Relaxed structures: P-3m1 TiSe2(0001) on Fm-3m AgCl(110)

12 cells of TiSe2(0001) on 6 of AgCl(110), with [1-210] along [001]; the film is strained by +3.4% and −5.0% in the plane and +1.4% along its normal. The learned potential PET-MAD placed the film on the substrate, for up to three pairs of terminations. DFT then relaxed up to 6 Å on each side of the interface, with the rest of the substrate held and the rest of the film rigid, and the same atoms of each slab alone.

The interface (72 Ag, 72 Cl, 48 Se and 24 Ti atoms), relaxed in r2SCAN+rVV10:
216
Lattice="0 11.0042 0 -11.6717 0 0 0 0 48" pbc="T T F"
Cl -9.718 0.021 7.356
Cl -5.828 0.021 7.356
Cl -1.937 0.021 7.356
Cl -9.718 5.523 7.356
Cl -5.828 5.523 7.356
Cl -1.937 5.523 7.356
Ag -9.731 2.767 7.678
Ag -5.84 2.767 7.678
Ag -1.95 2.767 7.678
Ag -9.731 8.269 7.678
Ag -5.84 8.269 7.678
Ag -1.95 8.269 7.678
Ag -11.662 0.017 9.247
Ag -7.771 0.017 9.247
Ag -3.88 0.017 9.247
Ag -11.662 5.519 9.247
Ag -7.771 5.519 9.247
Ag -3.88 5.519 9.247
Cl -7.784 2.769 9.477
Cl -3.894 2.769 9.477
Cl -0.003 2.769 9.477
Cl -7.784 8.272 9.477
Cl -3.894 8.272 9.477
Cl -0.003 8.272 9.477
Cl -9.718 0.006 11.331
Cl -5.828 0.006 11.331
Cl -1.937 0.006 11.331
Cl -9.718 5.508 11.331
Cl -5.828 5.508 11.331
Cl -1.937 5.508 11.331
Ag -9.731 2.75 11.421
Ag -5.841 2.75 11.421
Ag -1.95 2.75 11.421
Ag -9.731 8.252 11.421
Ag -5.841 8.252 11.421
Ag -1.95 8.252 11.421
Ag -7.781 0 13.32
Ag -3.891 0 13.32
Ag 0 0 13.32
Cl -7.781 2.751 13.32
Cl -3.891 2.751 13.32
Cl 0 2.751 13.32
Ag -7.781 5.502 13.32
Ag -3.891 5.502 13.32
Ag 0 5.502 13.32
Cl -7.781 8.253 13.32
Cl -3.891 8.253 13.32
Cl 0 8.253 13.32
Cl -9.726 0 15.265
Cl -5.836 0 15.265
Cl -1.945 0 15.265
Ag -9.726 2.751 15.265
Ag -5.836 2.751 15.265
Ag -1.945 2.751 15.265
Cl -9.726 5.502 15.265
Cl -5.836 5.502 15.265
Cl -1.945 5.502 15.265
Ag -9.726 8.253 15.265
Ag -5.836 8.253 15.265
Ag -1.945 8.253 15.265
Ag -7.781 0 17.211
Ag -3.891 0 17.211
Ag 0 0 17.211
Cl -7.781 2.751 17.211
Cl -3.891 2.751 17.211
Cl 0 2.751 17.211
Ag -7.781 5.502 17.211
Ag -3.891 5.502 17.211
Ag 0 5.502 17.211
Cl -7.781 8.253 17.211
Cl -3.891 8.253 17.211
Cl 0 8.253 17.211
Cl -9.726 0 19.156
Cl -5.836 0 19.156
Cl -1.945 0 19.156
Ag -9.726 2.751 19.156
Ag -5.836 2.751 19.156
Ag -1.945 2.751 19.156
Cl -9.726 5.502 19.156
Cl -5.836 5.502 19.156
Cl -1.945 5.502 19.156
Ag -9.726 8.253 19.156
Ag -5.836 8.253 19.156
Ag -1.945 8.253 19.156
Ag -7.781 0 21.101
Ag -3.891 0 21.101
Ag 0 0 21.101
Cl -7.781 2.751 21.101
Cl -3.891 2.751 21.101
Cl 0 2.751 21.101
Ag -7.781 5.502 21.101
Ag -3.891 5.502 21.101
Ag 0 5.502 21.101
Cl -7.781 8.253 21.101
Cl -3.891 8.253 21.101
Cl 0 8.253 21.101
Cl -9.726 0 23.047
Cl -5.836 0 23.047
Cl -1.945 0 23.047
Ag -9.726 2.751 23.047
Ag -5.836 2.751 23.047
Ag -1.945 2.751 23.047
Cl -9.726 5.502 23.047
Cl -5.836 5.502 23.047
Cl -1.945 5.502 23.047
Ag -9.726 8.253 23.047
Ag -5.836 8.253 23.047
Ag -1.945 8.253 23.047
Cl -11.67 2.744 24.932
Cl -3.897 2.747 24.939
Cl -7.784 8.207 24.936
Cl -3.885 8.203 24.948
Cl -0.009 8.21 24.936
Cl -7.781 2.752 24.952
Ag -3.822 5.478 25.049
Ag -0.092 5.477 25.045
Ag -11.601 10.98 25.024
Ag -7.811 10.984 25.021
Ag -3.929 10.975 25.025
Ag -7.787 5.479 25.054
Ag -1.93 2.731 26.829
Cl -1.911 10.94 26.837
Ag -9.755 2.672 26.902
Ag -5.84 2.676 26.935
Ag -9.779 8.207 26.858
Ag -5.826 8.19 26.898
Ag -1.918 8.175 26.908
Cl -9.847 5.431 26.951
Cl -5.739 5.421 26.987
Cl -5.93 10.939 26.999
Cl -9.658 10.946 27.094
Cl -1.964 5.462 27.273
Cl -3.805 2.52 28.643
Cl -7.842 8.007 28.61
Cl -0.059 2.614 28.693
Cl -7.826 2.82 28.704
Cl -11.654 8.318 28.735
Cl -3.871 8.358 28.69
Ag -7.815 5.429 28.903
Ag -3.824 10.947 28.913
Ag -7.751 0.021 28.974
Ag -3.992 5.56 29.014
Ag -0.125 10.972 28.963
Ag -11.573 5.465 29.059
Se -7.451 0.719 31.549
Se -1.629 0.751 31.503
Se -1.634 4.419 31.504
Se -10.376 6.237 31.483
Se -1.643 8.098 31.54
Se -10.366 9.947 31.513
Se -10.338 2.59 31.559
Se -4.559 2.592 31.623
Se -7.443 4.473 31.572
Se -4.539 6.235 31.55
Se -7.422 8.101 31.635
Se -4.547 9.965 31.576
Ti -0.665 2.588 33.036
Ti -0.684 6.272 33.047
Ti -9.439 0.77 33.103
Ti -3.603 0.772 33.116
Ti -6.5 2.612 33.121
Ti -9.444 4.404 33.089
Ti -3.589 4.411 33.115
Ti -6.538 6.274 33.141
Ti -9.428 8.117 33.063
Ti -3.579 8.105 33.095
Ti -6.511 9.913 33.146
Ti -0.68 9.917 33.057
Se -11.441 0.753 34.589
Se -5.594 0.769 34.645
Se -8.515 2.591 34.624
Se -2.631 2.593 34.616
Se -11.437 4.437 34.584
Se -5.586 4.429 34.643
Se -8.538 6.266 34.614
Se -2.664 6.26 34.603
Se -11.424 8.087 34.581
Se -5.558 8.091 34.648
Se -8.529 9.928 34.628
Se -2.656 9.932 34.613
Se -7.59 0.757 37.633
Se -1.754 0.757 37.633
Se -10.508 2.591 37.633
Se -4.672 2.591 37.633
Se -7.59 4.425 37.633
Se -1.754 4.425 37.633
Se -10.508 6.259 37.633
Se -4.672 6.259 37.633
Se -7.59 8.093 37.633
Se -1.754 8.093 37.633
Se -10.508 9.927 37.633
Se -4.672 9.927 37.633
Ti -9.564 0.739 39.164
Ti -3.728 0.739 39.164
Ti -6.646 2.573 39.164
Ti -0.81 2.573 39.164
Ti -9.564 4.407 39.164
Ti -3.728 4.407 39.164
Ti -6.646 6.241 39.164
Ti -0.81 6.241 39.164
Ti -9.564 8.075 39.164
Ti -3.728 8.075 39.164
Ti -6.646 9.909 39.164
Ti -0.81 9.909 39.164
Se -11.56 0.755 40.696
Se -5.725 0.755 40.696
Se -8.643 2.589 40.696
Se -2.807 2.589 40.696
Se -11.56 4.423 40.696
Se -5.725 4.423 40.696
Se -8.643 6.257 40.696
Se -2.807 6.257 40.696
Se -11.56 8.091 40.696
Se -5.725 8.091 40.696
Se -8.643 9.925 40.696
Se -2.807 9.925 40.696

The strained slab of P-3m1 TiSe2(0001) alone (48 Se and 24 Ti atoms), relaxed in r2SCAN+rVV10:
72
Lattice="0 11.0042 0 -11.6717 0 0 0 0 22.4" pbc="T T F"
Se -7.419 0.744 6.552
Se -1.584 0.743 6.552
Se -10.338 2.578 6.551
Se -4.501 2.578 6.552
Se -7.419 4.412 6.551
Se -1.583 4.412 6.551
Se -10.338 6.246 6.551
Se -4.501 6.246 6.551
Se -7.419 8.079 6.552
Se -1.583 8.08 6.552
Se -10.337 9.913 6.552
Se -4.502 9.914 6.552
Ti -9.411 0.762 8.087
Ti -3.576 0.765 8.089
Ti -6.495 2.598 8.087
Ti -0.658 2.598 8.088
Ti -9.411 4.431 8.088
Ti -3.575 4.433 8.088
Ti -6.493 6.266 8.088
Ti -0.654 6.266 8.089
Ti -9.409 8.101 8.089
Ti -3.573 8.098 8.089
Ti -6.49 9.933 8.089
Ti -0.658 9.935 8.089
Se -11.383 0.745 9.62
Se -5.548 0.745 9.621
Se -8.466 2.579 9.62
Se -2.63 2.579 9.62
Se -11.383 4.412 9.62
Se -5.548 4.412 9.62
Se -8.465 6.247 9.62
Se -2.63 6.246 9.62
Se -11.383 8.08 9.62
Se -5.548 8.081 9.62
Se -8.466 9.915 9.62
Se -2.629 9.915 9.621
Se -7.567 0.746 12.676
Se -1.731 0.746 12.676
Se -10.485 2.58 12.676
Se -4.649 2.58 12.676
Se -7.567 4.414 12.676
Se -1.731 4.414 12.676
Se -10.485 6.248 12.676
Se -4.649 6.248 12.676
Se -7.567 8.082 12.676
Se -1.731 8.082 12.676
Se -10.485 9.916 12.676
Se -4.649 9.916 12.676
Ti -9.541 0.729 14.208
Ti -3.705 0.729 14.208
Ti -6.623 2.563 14.208
Ti -0.787 2.563 14.208
Ti -9.541 4.397 14.208
Ti -3.705 4.397 14.208
Ti -6.623 6.231 14.208
Ti -0.787 6.231 14.208
Ti -9.541 8.065 14.208
Ti -3.705 8.065 14.208
Ti -6.623 9.899 14.208
Ti -0.787 9.899 14.208
Se -11.538 0.745 15.739
Se -5.702 0.745 15.739
Se -8.62 2.579 15.739
Se -2.784 2.579 15.739
Se -11.538 4.413 15.739
Se -5.702 4.413 15.739
Se -8.62 6.247 15.739
Se -2.784 6.247 15.739
Se -11.538 8.081 15.739
Se -5.702 8.081 15.739
Se -8.62 9.915 15.739
Se -2.784 9.915 15.739
